Relaxed structures: P6/mmm HfB2(10-11) on Fm-3m ThGe(100)

8 cells of HfB2(10-11) on 6 of ThGe(100), with [10-1-2] along [011]; the film is strained by +2.8% and −2.6% in the plane and +0.2% along its normal. The learned potential PET-MAD placed the film on the substrate, for up to three pairs of terminations. DFT then relaxed up to 6 Å on each side of the interface, with the rest of the substrate held and the rest of the film rigid, and the same atoms of each slab alone.

The interface (96 B, 24 Ge, 48 Hf and 24 Th atoms), relaxed in r2SCAN+rVV10:
192
Lattice="8.5902 0 0 0 12.8853 0 0 0 35.84" pbc="T T F"
Ge 0.007 0 6.59
Ge 4.302 0 6.59
Ge 0.007 4.295 6.59
Ge 4.302 4.295 6.59
Ge 0.007 8.59 6.59
Ge 4.302 8.59 6.59
Th 2.153 2.148 6.759
Th 6.448 2.148 6.759
Th 2.153 6.444 6.759
Th 6.448 6.444 6.759
Th 2.153 10.739 6.759
Th 6.448 10.739 6.759
Th 0.002 0.004 9.709
Th 4.297 0.004 9.709
Ge 2.146 2.153 9.691
Ge 6.441 2.153 9.691
Th 0.002 4.299 9.709
Th 4.297 4.299 9.709
Ge 2.146 6.448 9.691
Ge 6.441 6.448 9.691
Th 0.002 8.595 9.709
Th 4.297 8.595 9.709
Ge 2.146 10.743 9.691
Ge 6.441 10.743 9.691
Ge 4.298 0.031 12.73
Th 2.142 2.151 12.732
Th 6.464 2.151 12.692
Ge 0.007 4.317 12.73
Ge 4.298 4.271 12.73
Th 2.158 6.428 12.693
Th 6.447 6.458 12.732
Ge 4.332 8.594 12.676
Ge 8.566 8.594 12.71
Th 6.447 10.73 12.732
Th 2.158 10.761 12.694
Ge 0.007 12.871 12.73
Ge 6.541 2.151 15.569
Ge 2.243 6.375 15.606
Ge 2.244 10.813 15.608
Th 0.256 8.594 15.716
Th 4.206 8.593 15.693
Th 0.08 0.033 15.803
Th 0.081 4.269 15.803
Th 4.499 4.392 15.791
Th 4.499 12.796 15.79
Ge 6.454 6.662 16.128
Ge 6.453 10.525 16.127
Ge 2.185 2.15 16.204
B 0.67 2.149 18.011
B 4.963 6.936 18.013
B 4.963 10.248 18.014
B 0.643 5.352 18.215
B 0.643 11.832 18.214
B 4.953 0.54 18.262
Hf 6.763 2.149 18.304
B 4.953 3.759 18.262
Hf 2.485 6.952 18.336
B 0.657 8.592 18.251
Hf 2.486 10.232 18.337
Hf 6.818 8.592 18.412
Hf 2.521 0.535 18.485
Hf 2.521 3.763 18.485
Hf 6.825 5.346 18.494
Hf 6.826 11.838 18.494
B 4.357 8.592 18.586
B 0.07 0.547 18.697
B 0.07 3.752 18.697
B 4.376 5.356 18.724
B 4.376 11.828 18.724
B 4.401 2.149 18.809
B 0.103 6.986 18.78
B 0.103 10.198 18.78
B 3.281 8.592 20.132
B 7.572 0.569 20.193
B 3.285 2.149 20.208
B 7.572 3.73 20.194
B 3.282 5.392 20.191
B 7.582 6.982 20.197
B 7.582 10.202 20.197
B 3.282 11.792 20.191
Hf 5.149 6.986 20.53
Hf 5.149 10.198 20.53
Hf 5.146 0.534 20.602
Hf 0.856 2.149 20.552
Hf 5.146 3.764 20.602
Hf 0.85 5.367 20.582
Hf 0.857 8.592 20.592
Hf 0.85 11.817 20.581
B 2.713 0.535 20.911
B 7.005 2.149 20.898
B 2.713 3.764 20.911
B 7.01 5.37 20.911
B 2.715 6.982 20.873
B 7.006 8.592 20.893
B 2.715 10.202 20.872
B 7.01 11.814 20.911
B 1.631 0.541 22.35
B 5.925 5.377 22.348
B 1.634 6.985 22.344
B 5.923 8.592 22.338
B 1.634 10.198 22.344
B 5.925 11.807 22.348
B 5.926 2.149 22.355
B 1.631 3.758 22.35
Hf 7.787 0.544 22.695
Hf 3.49 2.149 22.709
Hf 7.787 3.755 22.695
Hf 3.49 5.38 22.697
Hf 7.784 6.982 22.703
Hf 3.497 8.592 22.672
Hf 7.784 10.202 22.703
Hf 3.49 11.804 22.697
B 5.356 0.538 23.053
B 1.061 2.149 23.053
B 5.356 3.759 23.053
B 1.061 5.37 23.053
B 5.356 6.981 23.053
B 1.061 8.591 23.053
B 5.356 10.202 23.053
B 1.061 11.813 23.053
B 4.277 0.539 24.477
B 8.572 2.149 24.477
B 4.277 3.76 24.477
B 8.572 5.371 24.477
B 4.277 6.981 24.477
B 8.572 8.592 24.477
B 4.277 10.203 24.477
B 8.572 11.813 24.477
Hf 1.852 0.54 24.822
Hf 6.147 2.151 24.822
Hf 1.852 3.761 24.822
Hf 6.147 5.372 24.822
Hf 1.852 6.983 24.822
Hf 6.147 8.593 24.822
Hf 1.852 10.204 24.822
Hf 6.147 11.815 24.822
B 8.017 0.539 25.179
B 3.722 2.15 25.179
B 8.017 3.761 25.179
B 3.722 5.371 25.179
B 8.017 6.982 25.179
B 3.722 8.593 25.179
B 8.017 10.203 25.179
B 3.722 11.814 25.179
B 6.933 0.538 26.624
B 2.638 2.148 26.624
B 6.933 3.759 26.624
B 2.638 5.37 26.624
B 6.933 6.98 26.624
B 2.638 8.591 26.624
B 6.933 10.202 26.624
B 2.638 11.812 26.624
Hf 4.496 0.539 26.925
Hf 0.201 2.15 26.925
Hf 4.496 3.761 26.925
Hf 0.201 5.371 26.925
Hf 4.496 6.982 26.925
Hf 0.201 8.593 26.925
Hf 4.496 10.203 26.925
Hf 0.201 11.814 26.925
B 2.064 0.538 27.316
B 6.36 2.149 27.316
B 2.064 3.76 27.316
B 6.36 5.37 27.316
B 2.064 6.981 27.316
B 6.36 8.592 27.316
B 2.064 10.202 27.316
B 6.36 11.813 27.316
B 0.955 0.539 28.826
B 5.25 2.149 28.826
B 0.955 3.76 28.826
B 5.25 5.371 28.826
B 0.955 6.981 28.826
B 5.25 8.592 28.826
B 0.955 10.203 28.826
B 5.25 11.813 28.826
Hf 7.126 0.538 29.068
Hf 2.831 2.149 29.068
Hf 7.126 3.76 29.068
Hf 2.831 5.37 29.068
Hf 7.126 6.981 29.068
Hf 2.831 8.592 29.068
Hf 7.126 10.202 29.068
Hf 2.831 11.813 29.068
B 4.634 0.537 29.326
B 0.339 2.147 29.326
B 4.634 3.758 29.326
B 0.339 5.369 29.326
B 4.634 6.98 29.326
B 0.339 8.59 29.326
B 4.634 10.201 29.326
B 0.339 11.812 29.326

The strained slab of P6/mmm HfB2(10-11) alone (96 B and 48 Hf atoms), relaxed in r2SCAN+rVV10:
144
Lattice="8.5902 0 0 0 12.8853 0 0 0 25.6" pbc="T T F"
B 5.061 0.538 7.23
B 0.766 2.149 7.23
B 5.061 3.759 7.23
B 0.766 5.37 7.23
B 5.061 6.981 7.23
B 0.766 8.591 7.23
B 5.061 10.202 7.23
B 0.766 11.813 7.23
Hf 2.539 0.538 7.448
Hf 6.834 2.149 7.448
Hf 2.539 3.76 7.448
Hf 6.834 5.37 7.448
Hf 2.539 6.981 7.448
Hf 6.834 8.591 7.448
Hf 2.539 10.202 7.448
Hf 6.834 11.813 7.448
B 0.145 0.538 7.75
B 4.44 2.149 7.75
B 0.145 3.76 7.75
B 4.44 5.37 7.75
B 0.145 6.981 7.75
B 4.44 8.591 7.75
B 0.145 10.202 7.75
B 4.44 11.813 7.75
B 7.615 0.538 9.216
B 3.32 2.149 9.216
B 7.615 3.759 9.216
B 3.32 5.37 9.216
B 7.615 6.981 9.216
B 3.32 8.591 9.216
B 7.615 10.202 9.216
B 3.32 11.813 9.216
Hf 5.183 0.538 9.627
Hf 0.887 2.149 9.627
Hf 5.183 3.759 9.627
Hf 0.887 5.37 9.627
Hf 5.183 6.981 9.627
Hf 0.887 8.591 9.627
Hf 5.183 10.202 9.627
Hf 0.887 11.813 9.627
B 2.746 0.538 9.924
B 7.041 2.149 9.924
B 2.746 3.76 9.924
B 7.041 5.37 9.924
B 2.746 6.981 9.924
B 7.041 8.591 9.924
B 2.746 10.202 9.924
B 7.041 11.813 9.924
B 1.661 0.538 11.384
B 5.956 2.149 11.384
B 1.661 3.759 11.384
B 5.956 5.37 11.384
B 1.661 6.981 11.384
B 5.956 8.591 11.384
B 1.661 10.202 11.384
B 5.956 11.813 11.384
Hf 7.815 0.538 11.736
Hf 3.52 2.149 11.736
Hf 7.815 3.76 11.736
Hf 3.52 5.37 11.736
Hf 7.815 6.981 11.736
Hf 3.52 8.592 11.736
Hf 7.815 10.202 11.736
Hf 3.52 11.813 11.736
B 5.389 0.538 12.09
B 1.094 2.148 12.09
B 5.389 3.759 12.09
B 1.094 5.37 12.09
B 5.389 6.98 12.09
B 1.094 8.591 12.09
B 5.389 10.202 12.09
B 1.094 11.812 12.09
B 4.309 0.538 13.514
B 0.014 2.149 13.514
B 4.309 3.76 13.514
B 0.014 5.37 13.514
B 4.309 6.981 13.514
B 0.014 8.592 13.514
B 4.309 10.202 13.514
B 0.014 11.813 13.514
Hf 1.884 0.539 13.859
Hf 6.179 2.15 13.859
Hf 1.884 3.761 13.859
Hf 6.179 5.372 13.859
Hf 1.884 6.982 13.859
Hf 6.179 8.593 13.859
Hf 1.884 10.204 13.859
Hf 6.179 11.814 13.859
B 8.049 0.539 14.216
B 3.754 2.15 14.216
B 8.049 3.76 14.216
B 3.754 5.371 14.216
B 8.049 6.982 14.216
B 3.754 8.592 14.216
B 8.049 10.203 14.216
B 3.754 11.814 14.216
B 6.965 0.537 15.661
B 2.67 2.148 15.661
B 6.965 3.759 15.661
B 2.67 5.369 15.661
B 6.965 6.98 15.661
B 2.67 8.591 15.661
B 6.965 10.201 15.661
B 2.67 11.812 15.661
Hf 4.528 0.539 15.962
Hf 0.233 2.15 15.962
Hf 4.528 3.76 15.962
Hf 0.233 5.371 15.962
Hf 4.528 6.981 15.962
Hf 0.233 8.592 15.962
Hf 4.528 10.203 15.962
Hf 0.233 11.813 15.962
B 2.097 0.538 16.353
B 6.392 2.148 16.353
B 2.097 3.759 16.353
B 6.392 5.37 16.353
B 2.097 6.981 16.353
B 6.392 8.591 16.353
B 2.097 10.202 16.353
B 6.392 11.812 16.353
B 0.988 0.538 17.863
B 5.283 2.149 17.863
B 0.988 3.76 17.863
B 5.283 5.37 17.863
B 0.988 6.981 17.863
B 5.283 8.592 17.863
B 0.988 10.202 17.863
B 5.283 11.813 17.863
Hf 7.158 0.538 18.105
Hf 2.863 2.149 18.105
Hf 7.158 3.759 18.105
Hf 2.863 5.37 18.105
Hf 7.158 6.981 18.105
Hf 2.863 8.591 18.105
Hf 7.158 10.202 18.105
Hf 2.863 11.813 18.105
B 4.667 0.536 18.363
B 0.371 2.147 18.363
B 4.667 3.758 18.363
B 0.371 5.368 18.363
B 4.667 6.979 18.363
B 0.371 8.59 18.363
B 4.667 10.2 18.363
B 0.371 11.811 18.363
